Relaxed structures: P63/mmc Os(0001) on Fm-3m ZrN(100)

5 cells of Os(0001) on 3 of ZrN(100), with [1-100] along [001]; the film is strained by +0.7% and −3.1% in the plane and +0.7% along its normal. The learned potential PET-MAD placed the film on the substrate, for up to three pairs of terminations. DFT then relaxed up to 6 Å on each side of the interface, with the rest of the substrate held and the rest of the film rigid, and the same atoms of each slab alone.

The interface (N18Os30Zr18), relaxed in r2SCAN+rVV10:
66
Lattice="3.2387 3.2387 0 -6.4773 3.2387 0 0 0 38.4" pbc="T T F"
N -6.473 3.24 6.607
N -3.234 3.24 6.607
N 0.004 3.24 6.607
Zr -1.618 1.62 6.81
Zr -4.856 4.858 6.81
Zr -1.618 4.858 6.81
N -1.617 1.619 8.962
Zr -3.239 3.237 8.995
Zr 0 3.237 8.995
Zr 3.238 3.238 8.995
N -4.856 4.857 8.962
N -1.617 4.857 8.962
N 0 0 11.271
Zr -1.619 1.619 11.271
Zr 1.619 1.619 11.271
N -3.239 3.239 11.271
N 0 3.239 11.271
Zr -1.619 4.858 11.271
Zr 0 0 13.561
N -1.619 1.619 13.561
N 1.619 1.619 13.561
Zr -3.239 3.239 13.561
Zr 0 3.239 13.561
N -1.619 4.858 13.561
Zr -1.608 1.63 15.925
N -6.468 3.245 15.919
N -3.232 3.247 15.912
N 0.008 3.244 15.907
Zr -4.856 4.858 15.931
Zr -1.614 4.864 15.93
N -1.595 1.646 18.015
N -4.851 4.861 18.036
N -1.602 4.872 18.025
Zr -3.224 3.247 18.488
Zr 0.057 3.298 18.486
Zr -3.252 6.458 18.458
Os -5.392 3.912 21.031
Os -2.8 4.569 21.044
Os -3.423 1.957 21.06
Os -0.865 2.635 21.055
Os 1.728 3.286 21.054
Os -1.937 1.534 23.202
Os 0.66 2.187 23.186
Os -3.871 3.488 23.168
Os -1.287 4.126 23.196
Os -3.223 6.081 23.166
Os -3.439 1.987 25.327
Os -0.842 2.628 25.323
Os 1.752 3.27 25.329
Os -5.378 3.921 25.325
Os -2.791 4.575 25.331
Os -1.925 1.55 27.522
Os 0.666 2.197 27.522
Os -3.868 3.493 27.522
Os -1.277 4.141 27.522
Os -3.22 6.084 27.522
Os -3.43 1.985 29.714
Os -0.839 2.632 29.714
Os 1.752 3.28 29.714
Os -5.373 3.928 29.714
Os -2.782 4.575 29.714
Os -1.933 1.539 31.815
Os 0.658 2.187 31.815
Os -3.876 3.482 31.815
Os -1.285 4.13 31.815
Os -3.228 6.073 31.815

The strained slab of P63/mmc Os(0001) alone (Os30), relaxed in r2SCAN+rVV10:
30
Lattice="3.2387 3.2387 0 -6.4773 3.2387 0 0 0 24" pbc="T T F"
Os -3.423 1.987 6.643
Os -0.832 2.635 6.643
Os 1.759 3.282 6.643
Os -5.366 3.93 6.643
Os -2.775 4.578 6.643
Os -1.913 1.55 8.727
Os 0.677 2.198 8.727
Os -3.857 3.493 8.727
Os -1.266 4.141 8.727
Os -3.209 6.084 8.727
Os -3.418 1.996 10.892
Os -0.827 2.643 10.892
Os 1.764 3.291 10.892
Os -5.361 3.939 10.892
Os -2.77 4.587 10.892
Os -1.903 1.568 13.083
Os 0.688 2.216 13.083
Os -3.846 3.511 13.083
Os -1.255 4.159 13.083
Os -3.199 6.102 13.083
Os -3.408 2.003 15.275
Os -0.817 2.651 15.275
Os 1.774 3.299 15.275
Os -5.351 3.946 15.275
Os -2.76 4.594 15.275
Os -1.911 1.558 17.376
Os 0.68 2.205 17.376
Os -3.854 3.501 17.376
Os -1.263 4.149 17.376
Os -3.206 6.092 17.376
